Relaxed crystal structures

Ni3Pd13 (Amm2), relaxed in r2SCAN:
{"group": "Amm2", "cell": {"a": 7.673, "b": 7.687, "c": 7.783}, "sites": [["Ni", "2a", 0, 0, 0], ["Ni", "4c", 0.2509, 0, 0.2505], ["Pd", "2a", 0, 0, 0.4959], ["Pd", "2b", 0.5, 0, 0.0038], ["Pd", "2b", 0.5, 0, 0.4984], ["Pd", "4c", 0.2442, 0, 0.7506], ["Pd", "4d", 0, 0.2372, 0.2459], ["Pd", "4e", 0.5, 0.2448, 0.2508], ["Pd", "8f", 0.2454, 0.2448, 1.0003]]}

NiPd2Cu (Fm-3m), relaxed in r2SCAN:
{"group": "Fm-3m", "cell": {"a": 5.94}, "sites": [["Ni", "4a", 0, 0, 0], ["Cu", "4b", 0.5, 0.5, 0.5], ["Pd", "8c", 0.25, 0.25, 0.25]]}

LiNiPd2 (P4/mmm), relaxed in r2SCAN:
{"group": "P4/mmm", "cell": {"a": 2.994, "c": 5.847}, "sites": [["Ni", "1a", 0, 0, 0], ["Li", "1b", 0, 0, 0.5], ["Pd", "2h", 0.5, 0.5, 0.2488]]}

Ni2Pd5Sn (P4/mmm), relaxed in r2SCAN:
{"group": "P4/mmm", "cell": {"a": 4.01, "c": 7.213}, "sites": [["Sn", "1a", 0, 0, 0], ["Pd", "1c", 0.5, 0.5, 0], ["Pd", "4i", 0, 0.5, 0.2762], ["Ni", "1b", 0, 0, 0.5], ["Ni", "1d", 0.5, 0.5, 0.5]]}

NiPd2Hg (P4/mmm), relaxed in r2SCAN:
{"group": "P4/mmm", "cell": {"a": 2.992, "c": 6.806}, "sites": [["Ni", "1a", 0, 0, 0], ["Hg", "1b", 0, 0, 0.5], ["Pd", "2h", 0.5, 0.5, 0.2144]]}

NiPd5Hg4 (P4/mmm), relaxed in r2SCAN:
{"group": "P4/mmm", "cell": {"a": 3.037, "c": 17.977}, "sites": [["Ni", "1a", 0, 0, 0], ["Pd", "2h", 0.5, 0.5, 0.0794], ["Hg", "2g", 0, 0, 0.184], ["Pd", "2h", 0.5, 0.5, 0.2896], ["Hg", "2g", 0, 0, 0.3947], ["Pd", "1d", 0.5, 0.5, 0.5]]}

NiPd4Hg3 (P4/mmm), relaxed in r2SCAN:
{"group": "P4/mmm", "cell": {"a": 3.016, "c": 14.415}, "sites": [["Ni", "1a", 0, 0, 0], ["Pd", "2h", 0.5, 0.5, 0.1013], ["Pd", "2h", 0.5, 0.5, 0.3675], ["Hg", "1b", 0, 0, 0.5], ["Hg", "2g", 0, 0, 0.2344]]}

NiPd4Hg3 (P4/mmm), relaxed in r2SCAN:
{"group": "P4/mmm", "cell": {"a": 3.031, "c": 14.237}, "sites": [["Ni", "1a", 0, 0, 0], ["Pd", "2h", 0.5, 0.5, 0.1006], ["Pd", "2h", 0.5, 0.5, 0.3669], ["Hg", "1b", 0, 0, 0.5], ["Hg", "2g", 0, 0, 0.2332]]}

NiPd5Hg4 (P4/mmm), relaxed in r2SCAN:
{"group": "P4/mmm", "cell": {"a": 3.033, "c": 36.086}, "sites": [["Pd", "1c", 0.5, 0.5, 0], ["Ni", "2g", 0, 0, 0.0396], ["Pd", "2h", 0.5, 0.5, 0.0797], ["Hg", "2g", 0, 0, 0.1321], ["Pd", "2h", 0.5, 0.5, 0.1848], ["Hg", "2g", 0, 0, 0.2372], ["Pd", "2h", 0.5, 0.5, 0.2898], ["Hg", "2g", 0, 0, 0.3423], ["Pd", "2h", 0.5, 0.5, 0.3949], ["Hg", "2g", 0, 0, 0.4474], ["Pd", "1d", 0.5, 0.5, 0.5]]}

NiPd5Hg4 (P4/m), relaxed in r2SCAN:
{"group": "P4/m", "cell": {"a": 6.745, "c": 3.651}, "sites": [["Ni", "1a", 0, 0, 0], ["Hg", "4j", 0.1959, 0.3926, 0], ["Pd", "4k", 0.2842, 0.0943, 0.5], ["Pd", "1d", 0.5, 0.5, 0.5]]}

NiPd6Hg5 (P4/mmm), relaxed in r2SCAN:
{"group": "P4/mmm", "cell": {"a": 3.03, "c": 21.893}, "sites": [["Ni", "1a", 0, 0, 0], ["Pd", "2h", 0.5, 0.5, 0.0663], ["Pd", "2h", 0.5, 0.5, 0.2401], ["Pd", "2h", 0.5, 0.5, 0.4133], ["Hg", "1b", 0, 0, 0.5], ["Hg", "2g", 0, 0, 0.153], ["Hg", "2g", 0, 0, 0.3266]]}

NiPd6Hg5 (P4/nmm), relaxed in r2SCAN:
{"group": "P4/nmm", "origin": 2, "cell": {"a": 3.028, "c": 43.702}, "sites": [["Ni", "2c", 0.25, 0.25, 0.0131], ["Hg", "2c", 0.25, 0.25, 0.0903], ["Hg", "2c", 0.25, 0.25, 0.1773], ["Hg", "2c", 0.25, 0.25, 0.2642], ["Hg", "2c", 0.25, 0.25, 0.3513], ["Hg", "2c", 0.25, 0.25, 0.4381], ["Pd", "2c", 0.25, 0.25, 0.5202], ["Pd", "2c", 0.25, 0.25, 0.6054], ["Pd", "2c", 0.25, 0.25, 0.6922], ["Pd", "2c", 0.25, 0.25, 0.7793], ["Pd", "2c", 0.25, 0.25, 0.8662], ["Pd", "2c", 0.25, 0.25, 0.9527]]}

NiPd6Hg5 (P4/mmm), relaxed in r2SCAN:
{"group": "P4/mmm", "cell": {"a": 4.296, "c": 65.151}, "sites": [["Ni", "2f", 0, 0.5, 0], ["Ni", "2g", 0, 0, 0.0178], ["Ni", "2h", 0.5, 0.5, 0.0178], ["Pd", "4i", 0, 0.5, 0.0407], ["Pd", "4i", 0, 0.5, 0.0983], ["Pd", "4i", 0, 0.5, 0.1563], ["Pd", "4i", 0, 0.5, 0.2143], ["Pd", "4i", 0, 0.5, 0.2715], ["Pd", "4i", 0, 0.5, 0.3268], ["Pd", "4i", 0, 0.5, 0.3841], ["Pd", "4i", 0, 0.5, 0.442], ["Pd", "2e", 0, 0.5, 0.5], ["Pd", "2g", 0, 0, 0.2991], ["Hg", "2h", 0.5, 0.5, 0.2992], ["Hg", "2g", 0, 0, 0.0693], ["Hg", "2h", 0.5, 0.5, 0.0694], ["Hg", "2g", 0, 0, 0.1273], ["Hg", "2h", 0.5, 0.5, 0.1274], ["Hg", "2g", 0, 0, 0.1853], ["Hg", "2h", 0.5, 0.5, 0.1854], ["Hg", "2g", 0, 0, 0.2435], ["Hg", "2h", 0.5, 0.5, 0.2432], ["Hg", "2g", 0, 0, 0.3548], ["Hg", "2h", 0.5, 0.5, 0.3552], ["Hg", "2g", 0, 0, 0.413], ["Hg", "2h", 0.5, 0.5, 0.4129], ["Hg", "2g", 0, 0, 0.471], ["Hg", "2h", 0.5, 0.5, 0.471]]}
